Relaxed crystal structures

MgPt2O4 (I41/a), no spin, relaxed in r2SCAN:
{"group": "I4_1/a", "origin": 2, "cell": {"a": 5.486, "c": 10.647}, "sites": [["Mg", "4b", 0, 0.25, 0.625], ["Pt", "8c", 0, 0, 0], ["O", "16f", 0.303, 0.0571, 0.0943]]}

MgPt2O4 (I41), relaxed in r2SCAN:
{"group": "I4_1", "cell": {"a": 5.466, "c": 10.655}, "sites": [["Mg", "4a", 0, 0, 0.5], ["Pt", "8b", 0.0001, 0.2516, 0.1843], ["O", "8b", 0.2991, 0.3037, 0.281], ["O", "8b", 0.6901, 0.1941, 0.0906]]}

MgAu2O4 (I41), no spin, relaxed in r2SCAN:
{"group": "I4_1", "cell": {"a": 5.691, "c": 10.295}, "sites": [["Mg", "4a", 0, 0, 0.5], ["Au", "8b", -0.0002, 0.2506, 0.164], ["O", "8b", 0.306, 0.3113, 0.2518], ["O", "8b", 0.6872, 0.1858, 0.0778]]}

MgAu2O4 (P21/c), no spin, relaxed in r2SCAN:
{"group": "P2_1/c", "cell": {"a": 3.302, "b": 9.613, "c": 5.4, "beta": 89.2}, "sites": [["Mg", "2b", 0.5, 0, 0], ["Au", "4e", 0.1826, 0.3604, 0.0526], ["O", "4e", -0.0013, 0.5299, 0.2505], ["O", "4e", 0.4214, 0.2013, 0.8685]]}

MgScVO4 (Imma), relaxed in r2SCAN:
{"group": "Imma", "cell": {"a": 6.146, "b": 5.901, "c": 8.652}, "sites": [["Mg", "4e", 0, 0.25, 0.3737], ["V", "4a", 0, 0, 0], ["Sc", "4d", 0.25, 0.25, 0.75], ["O", "8h", 0, 0.5131, 0.2364], ["O", "8i", 0.2721, 0.25, 0.5055]]}
